Relaxed structures from a DFT study of an adlayer of CH3O on Ru(0001)

They can include metastable forms and reference structures, such as a clean host or a free molecule. Learned potentials proposed many of the starting structures, and made any amorphous part.

A slab (C8H24O8Ru64), relaxed in rev-vdW-DF2 with the first 32 atoms held:
104
Lattice="10.8425 0 0 -5.4212 9.3898 0 0 0 25" pbc="T T F"
Ru 0 1.565 6
Ru 2.711 1.565 6
Ru 5.421 1.565 6
Ru 8.132 1.565 6
Ru -1.355 3.912 6
Ru 1.355 3.912 6
Ru 4.066 3.912 6
Ru 6.777 3.912 6
Ru -2.711 6.26 6
Ru 0 6.26 6
Ru 2.711 6.26 6
Ru 5.421 6.26 6
Ru -4.066 8.607 6
Ru -1.355 8.607 6
Ru 1.355 8.607 6
Ru 4.066 8.607 6
Ru 1.355 0.783 8.138
Ru 4.066 0.783 8.138
Ru 6.777 0.783 8.138
Ru 9.487 0.783 8.138
Ru 0 3.13 8.138
Ru 2.711 3.13 8.138
Ru 5.421 3.13 8.138
Ru 8.132 3.13 8.138
Ru -1.355 5.477 8.138
Ru 1.355 5.477 8.138
Ru 4.066 5.477 8.138
Ru 6.777 5.477 8.138
Ru -2.711 7.825 8.138
Ru 0 7.825 8.138
Ru 2.711 7.825 8.138
Ru 5.421 7.825 8.138
Ru 8.137 1.562 10.248
Ru 5.419 1.546 10.259
Ru 0.011 1.576 10.274
Ru 2.716 1.561 10.269
Ru -1.343 3.909 10.305
Ru 1.352 3.899 10.276
Ru 4.054 3.919 10.306
Ru 6.791 3.923 10.258
Ru -2.715 6.244 10.258
Ru 0.005 6.257 10.261
Ru 2.72 6.268 10.275
Ru 5.426 6.256 10.268
Ru -4.084 8.617 10.3
Ru -1.342 8.619 10.257
Ru 1.365 8.598 10.303
Ru 4.062 8.591 10.275
Ru 4.071 0.78 12.313
Ru 6.786 0.823 12.312
Ru 9.518 0.764 12.297
Ru 5.486 3.092 12.31
Ru 8.099 3.098 12.309
Ru -1.362 5.512 12.315
Ru 1.38 5.461 12.307
Ru 6.781 5.475 12.31
Ru -2.641 7.79 12.3
Ru -0.039 7.808 12.317
Ru 1.35 0.784 12.396
Ru 2.707 3.135 12.391
Ru -0.035 3.153 12.396
Ru 4.061 5.474 12.391
Ru 2.675 7.838 12.393
Ru 5.418 7.827 12.395
O 10.751 0.049 13.88
O 2.813 1.498 13.857
O 6.819 2.328 13.912
O 2.634 4.736 13.887
O 5.537 6.186 13.858
O -1.417 7.13 13.941
O -0.054 3.046 14.395
O 2.795 7.856 14.389
H -1.721 4.198 14.928
H 1.036 8.854 14.913
H -0.14 4.993 15.13
C -0.659 4.016 15.201
H 1.048 7.1 15.234
C 1.684 8.007 15.224
C 10.607 0.113 15.296
C 2.808 1.466 15.279
C 6.981 2.256 15.32
C 2.688 4.714 15.306
C 5.6 6.128 15.276
C -1.567 7.387 15.328
H 2.746 0.424 15.621
H -0.259 1.173 15.588
H 7.912 1.715 15.56
H 1.938 2.027 15.647
H 3.587 4.168 15.631
H 5.585 5.074 15.599
H 6.537 6.59 15.622
H -2.631 7.524 15.575
H -1.02 8.302 15.607
H 4.248 8.994 15.564
H 3.742 1.915 15.656
H 7.038 3.274 15.743
H 1.797 4.206 15.696
H 2.733 5.745 15.681
H 4.74 6.666 15.7
H 6.126 1.72 15.768
H -4.805 8.995 15.779
H -1.173 6.545 15.921
H -0.629 3.685 16.263
H 2.026 8.198 16.266

A slab (C8H24O8Ru64), relaxed in rev-vdW-DF2 with the first 32 atoms held:
104
Lattice="10.8425 0 0 -5.4212 9.3898 0 0 0 25" pbc="T T F"
Ru 0 1.565 6
Ru 2.711 1.565 6
Ru 5.421 1.565 6
Ru 8.132 1.565 6
Ru -1.355 3.912 6
Ru 1.355 3.912 6
Ru 4.066 3.912 6
Ru 6.777 3.912 6
Ru -2.711 6.26 6
Ru 0 6.26 6
Ru 2.711 6.26 6
Ru 5.421 6.26 6
Ru -4.066 8.607 6
Ru -1.355 8.607 6
Ru 1.355 8.607 6
Ru 4.066 8.607 6
Ru 1.355 0.783 8.138
Ru 4.066 0.783 8.138
Ru 6.777 0.783 8.138
Ru 9.487 0.783 8.138
Ru 0 3.13 8.138
Ru 2.711 3.13 8.138
Ru 5.421 3.13 8.138
Ru 8.132 3.13 8.138
Ru -1.355 5.477 8.138
Ru 1.355 5.477 8.138
Ru 4.066 5.477 8.138
Ru 6.777 5.477 8.138
Ru -2.711 7.825 8.138
Ru 0 7.825 8.138
Ru 2.711 7.825 8.138
Ru 5.421 7.825 8.138
Ru 8.136 1.567 10.241
Ru 0.009 1.556 10.302
Ru 2.716 1.566 10.275
Ru 5.421 1.556 10.279
Ru -1.344 3.906 10.3
Ru 1.36 3.9 10.279
Ru 4.069 3.907 10.266
Ru 6.791 3.911 10.268
Ru -2.713 6.248 10.261
Ru 0.004 6.251 10.267
Ru 2.712 6.276 10.252
Ru 5.428 6.257 10.276
Ru -4.066 8.609 10.273
Ru -1.348 8.616 10.261
Ru 1.366 8.607 10.304
Ru 4.063 8.606 10.275
Ru 4.094 0.775 12.324
Ru 6.776 0.804 12.314
Ru 8.139 3.11 12.303
Ru -1.363 5.513 12.323
Ru 1.391 5.47 12.309
Ru 4.025 5.481 12.288
Ru 6.763 5.481 12.319
Ru -2.669 7.77 12.315
Ru -0.041 7.825 12.317
Ru 5.435 7.839 12.315
Ru 1.361 0.742 12.392
Ru 9.485 0.767 12.413
Ru 0 3.156 12.393
Ru 2.733 3.183 12.392
Ru 5.466 3.168 12.364
Ru 2.686 7.811 12.388
O 2.817 1.54 13.801
O 8.056 1.595 13.843
O 2.759 4.805 13.891
O -1.466 7.036 13.927
O 5.43 9.275 13.87
H 6.215 5.379 14.303
O 0.05 2.969 14.381
O 5.539 3.366 14.381
O 2.725 7.882 14.385
H 7.412 4.14 14.893
C 6.331 4.383 14.881
H 0.84 8.595 14.944
H 0.209 4.949 15.02
H 1.039 6.822 15.005
H -1.419 4.247 15.134
C 2.883 1.595 15.229
C -0.339 4.008 15.23
C 1.566 7.782 15.166
C 8 1.541 15.272
C 3.028 4.906 15.292
C -1.738 7.109 15.318
C 5.446 9.144 15.288
H 3.852 2.03 15.512
H 3.835 4.206 15.54
H 3.339 5.939 15.508
H -2.758 6.742 15.524
H 8.19 0.51 15.591
H 2.795 0.574 15.628
H 6.995 1.862 15.585
H 2.045 2.209 15.59
H -4.483 8.604 15.585
H 4.559 8.566 15.589
H 0.013 0.759 15.739
H 8.769 2.205 15.688
H -1.65 8.155 15.656
H 2.123 4.656 15.865
H 6.023 4.665 15.912
H -1.015 6.499 15.883
H 1.837 7.846 16.241
H -0.144 3.719 16.286

A slab (C8H24O8Ru64), relaxed in rev-vdW-DF2 with the first 32 atoms held:
104
Lattice="10.8425 0 0 -5.4212 9.3898 0 0 0 25" pbc="T T F"
Ru 0 1.565 6
Ru 2.711 1.565 6
Ru 5.421 1.565 6
Ru 8.132 1.565 6
Ru -1.355 3.912 6
Ru 1.355 3.912 6
Ru 4.066 3.912 6
Ru 6.777 3.912 6
Ru -2.711 6.26 6
Ru 0 6.26 6
Ru 2.711 6.26 6
Ru 5.421 6.26 6
Ru -4.066 8.607 6
Ru -1.355 8.607 6
Ru 1.355 8.607 6
Ru 4.066 8.607 6
Ru 1.355 0.783 8.138
Ru 4.066 0.783 8.138
Ru 6.777 0.783 8.138
Ru 9.487 0.783 8.138
Ru 0 3.13 8.138
Ru 2.711 3.13 8.138
Ru 5.421 3.13 8.138
Ru 8.132 3.13 8.138
Ru -1.355 5.477 8.138
Ru 1.355 5.477 8.138
Ru 4.066 5.477 8.138
Ru 6.777 5.477 8.138
Ru -2.711 7.825 8.138
Ru 0 7.825 8.138
Ru 2.711 7.825 8.138
Ru 5.421 7.825 8.138
Ru 0.01 1.57 10.272
Ru 2.715 1.561 10.267
Ru 5.428 1.557 10.275
Ru 8.126 1.569 10.259
Ru -1.349 3.903 10.283
Ru 1.351 3.9 10.274
Ru 4.063 3.914 10.286
Ru 6.788 3.91 10.274
Ru -2.715 6.243 10.254
Ru 0.007 6.255 10.252
Ru 2.72 6.272 10.275
Ru 5.427 6.258 10.267
Ru -4.082 8.617 10.297
Ru -1.345 8.62 10.256
Ru 1.366 8.607 10.288
Ru 4.066 8.595 10.272
Ru 4.099 0.771 12.309
Ru 6.788 0.793 12.306
Ru 9.499 0.777 12.307
Ru 8.134 3.12 12.305
Ru -1.365 5.513 12.313
Ru 1.379 5.465 12.302
Ru 6.803 5.453 12.309
Ru -2.643 7.779 12.301
Ru -0.03 7.822 12.311
Ru 1.336 0.766 12.405
Ru 5.489 3.093 12.391
Ru -0.041 3.154 12.391
Ru 2.711 3.161 12.388
Ru 4.04 5.465 12.387
Ru 2.665 7.85 12.393
Ru 5.424 7.852 12.406
O 2.795 1.505 13.794
O 5.511 6.223 13.794
O 10.736 0.06 13.884
O 2.642 4.737 13.874
O -1.453 7.04 13.931
O 0.064 3.056 14.38
O 5.374 3.163 14.387
O 2.754 7.86 14.387
H 6.421 1.453 14.983
H 7.354 2.973 15.03
H -1.688 4.033 14.967
H 0.933 8.714 14.973
H 1.041 6.942 15.132
C 2.805 1.453 15.221
C 6.34 2.545 15.187
C -0.618 3.92 15.242
H -0.173 4.934 15.243
C 5.538 6.268 15.223
C 1.626 7.88 15.215
C 10.553 0.168 15.297
C 2.731 4.674 15.296
C -1.747 7.019 15.321
H 2.788 0.4 15.535
H -0.326 1.237 15.548
H 6.406 6.86 15.54
H 3.726 1.935 15.576
H 1.914 1.971 15.601
H 3.657 4.145 15.56
H 5.622 5.237 15.595
H -2.365 6.139 15.563
H 4.613 6.742 15.578
H -2.296 7.93 15.605
H 4.185 9.059 15.55
H 1.857 4.133 15.68
H 2.749 5.696 15.696
H -4.871 9.074 15.819
H -0.818 6.973 15.911
H 6.074 2.675 16.259
H -0.571 3.522 16.279
H 1.948 7.996 16.272

A slab (C9H27O9Ru64), relaxed in rev-vdW-DF2 with the first 32 atoms held:
109
Lattice="10.8425 0 0 -5.4212 9.3898 0 0 0 25" pbc="T T F"
Ru 0 1.565 6
Ru 2.711 1.565 6
Ru 5.421 1.565 6
Ru 8.132 1.565 6
Ru -1.355 3.912 6
Ru 1.355 3.912 6
Ru 4.066 3.912 6
Ru 6.777 3.912 6
Ru -2.711 6.26 6
Ru 0 6.26 6
Ru 2.711 6.26 6
Ru 5.421 6.26 6
Ru -4.066 8.607 6
Ru -1.355 8.607 6
Ru 1.355 8.607 6
Ru 4.066 8.607 6
Ru 1.355 0.783 8.138
Ru 4.066 0.783 8.138
Ru 6.777 0.783 8.138
Ru 9.487 0.783 8.138
Ru 0 3.13 8.138
Ru 2.711 3.13 8.138
Ru 5.421 3.13 8.138
Ru 8.132 3.13 8.138
Ru -1.355 5.477 8.138
Ru 1.355 5.477 8.138
Ru 4.066 5.477 8.138
Ru 6.777 5.477 8.138
Ru -2.711 7.825 8.138
Ru 0 7.825 8.138
Ru 2.711 7.825 8.138
Ru 5.421 7.825 8.138
Ru 8.135 1.561 10.241
Ru 0.007 1.56 10.295
Ru 2.718 1.565 10.252
Ru 5.425 1.56 10.271
Ru -1.347 3.903 10.3
Ru 1.355 3.901 10.272
Ru 4.06 3.917 10.294
Ru 6.786 3.917 10.289
Ru -2.717 6.248 10.256
Ru 0.002 6.253 10.259
Ru 2.716 6.263 10.271
Ru 5.419 6.262 10.265
Ru -4.077 8.622 10.289
Ru -1.347 8.615 10.251
Ru 1.359 8.607 10.295
Ru 4.073 8.61 10.295
Ru 4.07 0.791 12.296
Ru 6.788 0.792 12.306
Ru 8.137 3.104 12.308
Ru -1.369 5.52 12.319
Ru 1.367 5.456 12.297
Ru 6.773 5.49 12.307
Ru -2.651 7.785 12.299
Ru -0.036 7.821 12.305
Ru 1.387 0.776 12.372
Ru 9.465 0.789 12.399
Ru 2.713 3.13 12.386
Ru 5.474 3.137 12.376
Ru -0.014 3.166 12.388
Ru 4.049 5.488 12.377
Ru 2.652 7.81 12.377
Ru 5.435 7.816 12.382
O 0.037 0.033 13.867
O 2.927 1.482 13.899
O 8.066 1.466 13.88
O 2.633 4.705 13.866
O 5.413 6.302 13.864
O -1.521 7.025 13.948
O 0.012 3.054 14.376
O 5.503 3.258 14.376
O 2.626 7.754 14.372
H 6.756 4.849 14.892
H 0.908 6.716 14.919
H 0.746 8.495 14.922
H 7.498 3.272 14.976
H -1.61 4.213 14.974
C 6.549 3.793 15.135
C 1.452 7.659 15.126
C -0.553 4.008 15.227
H -0.017 4.975 15.188
C 0.307 0.225 15.253
C 8.093 1.166 15.281
C 3.352 1.357 15.261
C 2.691 4.501 15.274
C 5.203 6.542 15.261
C -1.878 6.971 15.321
H 8.418 0.128 15.399
H 0.369 1.307 15.438
H 4.277 1.936 15.389
H 4.335 7.205 15.364
H 3.552 0.298 15.478
H 3.661 4.046 15.516
H -2.493 6.08 15.526
H -4.159 9.129 15.499
H 1.879 3.82 15.562
H -2.459 7.863 15.598
H 7.079 1.283 15.693
H 6.11 6.992 15.687
H 8.789 1.849 15.789
H 2.583 5.466 15.789
H 5 5.595 15.771
H 2.565 1.729 15.935
H 4.933 9.167 15.862
H -0.974 6.929 15.951
H 6.294 3.725 16.216
H 1.703 7.683 16.209
H -0.51 3.641 16.277

A slab (C9H27O9Ru64), relaxed in rev-vdW-DF2 with the first 32 atoms held:
109
Lattice="10.8425 0 0 -5.4212 9.3898 0 0 0 25" pbc="T T F"
Ru 0 1.565 6
Ru 2.711 1.565 6
Ru 5.421 1.565 6
Ru 8.132 1.565 6
Ru -1.355 3.912 6
Ru 1.355 3.912 6
Ru 4.066 3.912 6
Ru 6.777 3.912 6
Ru -2.711 6.26 6
Ru 0 6.26 6
Ru 2.711 6.26 6
Ru 5.421 6.26 6
Ru -4.066 8.607 6
Ru -1.355 8.607 6
Ru 1.355 8.607 6
Ru 4.066 8.607 6
Ru 1.355 0.783 8.138
Ru 4.066 0.783 8.138
Ru 6.777 0.783 8.138
Ru 9.487 0.783 8.138
Ru 0 3.13 8.138
Ru 2.711 3.13 8.138
Ru 5.421 3.13 8.138
Ru 8.132 3.13 8.138
Ru -1.355 5.477 8.138
Ru 1.355 5.477 8.138
Ru 4.066 5.477 8.138
Ru 6.777 5.477 8.138
Ru -2.711 7.825 8.138
Ru 0 7.825 8.138
Ru 2.711 7.825 8.138
Ru 5.421 7.825 8.138
Ru 0.001 1.571 10.252
Ru 2.71 1.567 10.289
Ru 5.434 1.563 10.276
Ru 8.136 1.568 10.267
Ru -1.344 3.907 10.257
Ru 1.369 3.892 10.257
Ru 4.069 3.913 10.275
Ru 6.782 3.923 10.259
Ru 5.415 6.246 10.308
Ru -2.726 6.258 10.251
Ru 0.014 6.274 10.255
Ru 2.722 6.27 10.307
Ru -4.053 8.609 10.273
Ru -1.344 8.606 10.267
Ru 1.358 8.615 10.315
Ru 4.045 8.6 10.267
Ru 1.317 0.792 12.318
Ru 9.557 0.795 12.321
Ru 2.716 3.118 12.319
Ru 5.452 3.13 12.345
Ru 8.115 3.114 12.292
Ru 0.012 3.18 12.328
Ru 1.316 5.387 12.332
Ru -1.374 5.507 12.26
Ru -2.687 7.803 12.304
Ru 5.438 7.886 12.295
Ru 4.031 0.769 12.357
Ru 6.808 0.873 12.374
Ru 4.022 5.512 12.423
Ru 6.787 5.504 12.38
Ru -0.067 7.777 12.372
Ru 2.766 7.776 12.433
O 1.329 8.676 13.751
O -0.042 0.087 13.923
O 4.078 3.782 13.858
O -1.386 6.961 13.898
O 7.039 2.443 13.958
O 0.312 4.403 14.038
O 3.733 6.862 14.079
O 4.149 0.716 14.337
O 6.826 5.374 14.362
H 1.987 6.183 14.992
H -2.879 8.993 15.037
H 2.32 1.365 15.094
H -3.693 7.311 15.06
C 3.072 0.559 15.207
H 1.498 3.103 15.169
C 4.406 3.515 15.227
C 3.026 6.458 15.24
C 1.273 8.975 15.155
C 10.615 0.146 15.327
H 5.897 0.322 15.3
H 8.542 2.097 15.346
H 4.76 2.479 15.294
C 7.579 2.628 15.263
C 0.682 3.837 15.279
C 6.563 6.399 15.279
C -1.17 6.676 15.272
H 5.503 6.692 15.277
H 7.732 3.707 15.422
H -0.117 6.405 15.427
H 5.196 4.209 15.542
H 2.248 9.368 15.469
H -1.794 5.819 15.567
H 4.285 8.979 15.602
H -0.326 1.194 15.654
H -0.195 3.332 15.722
H 3.522 5.599 15.702
H 1.037 8.067 15.719
H -4.792 9.081 15.848
H 3.506 3.628 15.852
H -1.42 7.554 15.888
H 6.882 2.241 16.025
H 1.01 4.624 15.984
H 3.026 7.276 15.978
H 3.436 0.575 16.258
H 6.836 6.055 16.3

A slab (C9H27O9Ru64), relaxed in rev-vdW-DF2 with the first 32 atoms held:
109
Lattice="10.8425 0 0 -5.4212 9.3898 0 0 0 25" pbc="T T F"
Ru 0 1.565 6
Ru 2.711 1.565 6
Ru 5.421 1.565 6
Ru 8.132 1.565 6
Ru -1.355 3.912 6
Ru 1.355 3.912 6
Ru 4.066 3.912 6
Ru 6.777 3.912 6
Ru -2.711 6.26 6
Ru 0 6.26 6
Ru 2.711 6.26 6
Ru 5.421 6.26 6
Ru -4.066 8.607 6
Ru -1.355 8.607 6
Ru 1.355 8.607 6
Ru 4.066 8.607 6
Ru 1.355 0.783 8.138
Ru 4.066 0.783 8.138
Ru 6.777 0.783 8.138
Ru 9.487 0.783 8.138
Ru 0 3.13 8.138
Ru 2.711 3.13 8.138
Ru 5.421 3.13 8.138
Ru 8.132 3.13 8.138
Ru -1.355 5.477 8.138
Ru 1.355 5.477 8.138
Ru 4.066 5.477 8.138
Ru 6.777 5.477 8.138
Ru -2.711 7.825 8.138
Ru 0 7.825 8.138
Ru 2.711 7.825 8.138
Ru 5.421 7.825 8.138
Ru 1.365 3.895 10.235
Ru -2.718 6.256 10.243
Ru 0.001 1.558 10.26
Ru 2.711 1.567 10.29
Ru 5.425 1.563 10.285
Ru 8.139 1.558 10.257
Ru -1.35 3.903 10.266
Ru 4.064 3.896 10.313
Ru 6.776 3.924 10.262
Ru 5.425 6.249 10.268
Ru 0.009 6.276 10.259
Ru 2.716 6.27 10.294
Ru -4.06 8.609 10.292
Ru -1.342 8.604 10.274
Ru 1.352 8.613 10.315
Ru 4.061 8.607 10.272
Ru 1.349 0.772 12.308
Ru 0.033 3.145 12.294
Ru 8.115 3.121 12.283
Ru 1.323 5.419 12.315
Ru -1.357 5.52 12.273
Ru -2.709 7.823 12.302
Ru 5.415 7.828 12.305
Ru 4.008 0.762 12.391
Ru 9.541 0.794 12.364
Ru 6.796 0.879 12.37
Ru 2.618 3.108 12.359
Ru 5.529 3.093 12.384
Ru 6.81 5.527 12.375
Ru 4.058 5.555 12.385
Ru -0.075 7.76 12.377
Ru 2.785 7.779 12.396
O 4.106 3.879 13.704
O 1.351 8.646 13.703
O 6.963 2.444 13.928
O -1.263 6.851 13.939
O 4.052 7.033 13.95
O 1.131 3.908 13.969
O 4.164 0.83 14.383
O 9.508 0.804 14.368
O 6.819 5.412 14.363
H 0.72 1.082 14.595
H -2.838 8.963 14.927
H 6.159 7.269 15.04
C -0.172 0.641 15.111
C 4.259 3.761 15.125
H 0.293 6.176 15.113
C 1.322 8.925 15.115
C -0.775 6.429 15.202
H 5.87 0.175 15.29
C 3.27 0.334 15.338
C 7.283 2.638 15.31
C 6.834 6.441 15.311
C 3.663 6.896 15.31
H 5.497 8.968 15.294
H 7.68 0.046 15.368
H 4.34 2.69 15.353
C 0.889 3.705 15.358
H 5.172 4.295 15.414
H 2.664 6.431 15.36
H -3.012 6.882 15.445
H 8.244 2.138 15.503
H -0.188 3.569 15.546
H 7.363 3.72 15.485
H -1.326 5.534 15.532
H 3.38 4.196 15.613
H 1.426 2.808 15.701
H 1.232 7.987 15.671
H 2.649 1.147 15.771
H 4.379 6.264 15.847
H 3.635 7.887 15.783
H 6.492 2.205 15.941
H 1.249 4.568 15.943
H -0.901 7.231 15.949
H -0.268 1.147 16.096
H -1.588 9.267 16.18
H 6.514 6.035 16.296

A slab (C9H27O9Ru64), relaxed in rev-vdW-DF2 with the first 32 atoms held:
109
Lattice="10.8425 0 0 -5.4212 9.3898 0 0 0 25" pbc="T T F"
Ru 0 1.565 6
Ru 2.711 1.565 6
Ru 5.421 1.565 6
Ru 8.132 1.565 6
Ru -1.355 3.912 6
Ru 1.355 3.912 6
Ru 4.066 3.912 6
Ru 6.777 3.912 6
Ru -2.711 6.26 6
Ru 0 6.26 6
Ru 2.711 6.26 6
Ru 5.421 6.26 6
Ru -4.066 8.607 6
Ru -1.355 8.607 6
Ru 1.355 8.607 6
Ru 4.066 8.607 6
Ru 1.355 0.783 8.138
Ru 4.066 0.783 8.138
Ru 6.777 0.783 8.138
Ru 9.487 0.783 8.138
Ru 0 3.13 8.138
Ru 2.711 3.13 8.138
Ru 5.421 3.13 8.138
Ru 8.132 3.13 8.138
Ru -1.355 5.477 8.138
Ru 1.355 5.477 8.138
Ru 4.066 5.477 8.138
Ru 6.777 5.477 8.138
Ru -2.711 7.825 8.138
Ru 0 7.825 8.138
Ru 2.711 7.825 8.138
Ru 5.421 7.825 8.138
Ru 0.001 1.559 10.268
Ru 2.706 1.559 10.277
Ru 5.425 1.569 10.284
Ru 8.143 1.561 10.261
Ru -1.346 3.905 10.255
Ru 1.367 3.894 10.25
Ru 4.069 3.906 10.269
Ru 6.775 3.925 10.263
Ru 5.421 6.247 10.273
Ru -2.723 6.26 10.254
Ru 0.014 6.277 10.256
Ru 2.718 6.27 10.293
Ru -4.059 8.611 10.293
Ru -1.342 8.605 10.276
Ru 1.351 8.615 10.311
Ru 4.058 8.611 10.276
Ru 1.351 0.788 12.312
Ru 2.702 3.108 12.301
Ru 8.11 3.127 12.281
Ru 0.029 3.171 12.316
Ru 1.315 5.385 12.333
Ru -1.367 5.507 12.261
Ru -2.704 7.83 12.313
Ru 5.413 7.836 12.306
Ru 4.005 0.77 12.391
Ru 9.542 0.799 12.376
Ru 6.792 0.882 12.368
Ru 5.478 3.117 12.391
Ru 4.036 5.515 12.389
Ru 6.797 5.529 12.379
Ru -0.075 7.769 12.383
Ru 2.776 7.778 12.393
O 1.348 8.658 13.712
O 4.05 3.859 13.796
O 6.961 2.467 13.919
O -1.305 6.926 13.918
O 4.024 7.016 13.932
O 0.382 4.401 14.025
O 9.474 0.743 14.368
O 4.178 0.813 14.376
O 6.821 5.465 14.366
H 0.638 1.199 14.684
H 6.005 7.277 14.996
H -2.899 9.09 14.993
H 1.652 3.148 15.112
C 1.318 8.954 15.124
C -0.234 0.716 15.178
C 4.324 3.745 15.199
H 5.856 0.193 15.292
C 3.207 0.499 15.33
C 7.337 2.675 15.286
C 0.871 3.913 15.256
H 0.158 6.398 15.279
H 2.609 6.433 15.322
C 6.768 6.533 15.271
C -0.914 6.623 15.251
C 3.615 6.882 15.288
H -3.126 7.077 15.339
H 7.671 0.086 15.366
H 8.308 2.185 15.444
H 4.475 2.681 15.418
H 5.235 4.317 15.414
H 5.496 9.074 15.438
H 7.414 3.759 15.45
H 2.585 1.381 15.589
H -1.463 5.734 15.601
H 1.239 8.022 15.692
H 0.038 3.465 15.825
H 3.473 4.138 15.769
H 4.314 6.237 15.831
H 3.6 7.874 15.761
H 1.293 4.74 15.857
H -1.127 7.48 15.91
H 6.579 2.238 15.953
H -0.428 1.262 16.127
H 3.703 0.166 16.268
H 6.531 6.14 16.284

A slab (C10H30O10Ru64), relaxed in rev-vdW-DF2 with the first 32 atoms held:
114
Lattice="10.8425 0 0 -5.4212 9.3898 0 0 0 25" pbc="T T F"
Ru 0 1.565 6
Ru 2.711 1.565 6
Ru 5.421 1.565 6
Ru 8.132 1.565 6
Ru -1.355 3.912 6
Ru 1.355 3.912 6
Ru 4.066 3.912 6
Ru 6.777 3.912 6
Ru -2.711 6.26 6
Ru 0 6.26 6
Ru 2.711 6.26 6
Ru 5.421 6.26 6
Ru -4.066 8.607 6
Ru -1.355 8.607 6
Ru 1.355 8.607 6
Ru 4.066 8.607 6
Ru 1.355 0.783 8.138
Ru 4.066 0.783 8.138
Ru 6.777 0.783 8.138
Ru 9.487 0.783 8.138
Ru 0 3.13 8.138
Ru 2.711 3.13 8.138
Ru 5.421 3.13 8.138
Ru 8.132 3.13 8.138
Ru -1.355 5.477 8.138
Ru 1.355 5.477 8.138
Ru 4.066 5.477 8.138
Ru 6.777 5.477 8.138
Ru -2.711 7.825 8.138
Ru 0 7.825 8.138
Ru 2.711 7.825 8.138
Ru 5.421 7.825 8.138
Ru -1.361 8.621 10.248
Ru 0.004 1.562 10.267
Ru 2.708 1.562 10.307
Ru 5.43 1.554 10.274
Ru 8.134 1.564 10.271
Ru -1.352 3.913 10.289
Ru 1.354 3.903 10.257
Ru 4.061 3.914 10.265
Ru 6.794 3.913 10.277
Ru -2.715 6.247 10.251
Ru 0.001 6.251 10.278
Ru 2.717 6.263 10.263
Ru 5.419 6.258 10.27
Ru -4.079 8.613 10.278
Ru 1.361 8.618 10.286
Ru 4.072 8.6 10.281
Ru 9.507 0.778 12.35
Ru 8.139 3.139 12.31
Ru 2.709 3.24 12.348
Ru 1.37 5.449 12.294
Ru -1.391 5.52 12.326
Ru 6.788 5.475 12.299
Ru -2.67 7.762 12.313
Ru -0.022 7.82 12.275
Ru 1.248 0.715 12.373
Ru 4.166 0.732 12.369
Ru 6.73 0.777 12.396
Ru -0.017 3.161 12.374
Ru 5.462 3.166 12.354
Ru 4.026 5.451 12.357
Ru 2.659 7.796 12.37
Ru 5.433 7.845 12.388
O 2.701 1.552 13.6
O 8.172 1.544 13.812
O 5.4 6.263 13.792
O 2.68 4.666 13.932
O 5.419 0.136 13.982
O -1.66 6.945 14.002
O 5.446 9.342 13.961
O 0.058 3.006 14.379
O 5.443 3.277 14.363
O 2.575 7.788 14.373
H 6.769 4.821 14.842
H 1.376 6.145 14.829
H 7.456 3.229 14.883
H 0.561 7.678 14.92
C 2.729 1.437 15.02
H -1.602 4.098 15.019
C 6.532 3.772 15.089
H -0.05 4.95 15.123
C 1.527 7.197 15.1
C 8.469 1.266 15.189
C -0.524 3.958 15.225
C 5.112 6.354 15.191
H 8.482 0.176 15.306
H 2.775 0.373 15.273
C 2.755 4.398 15.332
H 4.226 6.99 15.307
C 5.507 0.427 15.374
H 9.44 1.716 15.404
H 1.82 1.9 15.412
H 3.617 1.951 15.387
C -2.002 6.836 15.367
C -5.21 9.275 15.366
H 5.454 1.511 15.534
H 3.666 3.82 15.524
H -2.748 6.043 15.542
H 1.864 3.839 15.635
H 4.907 5.357 15.576
H -4.3 8.704 15.597
H 5.984 6.765 15.715
H -2.418 7.791 15.735
H 6.454 0.049 15.764
H 0.299 0.899 15.775
H 7.71 1.703 15.845
H 4.776 8.781 15.835
H 2.799 5.334 15.898
H -0.725 9.305 15.913
H -1.104 6.607 15.97
H 6.32 3.712 16.18
H 1.755 7.253 16.187
H -0.418 3.635 16.285
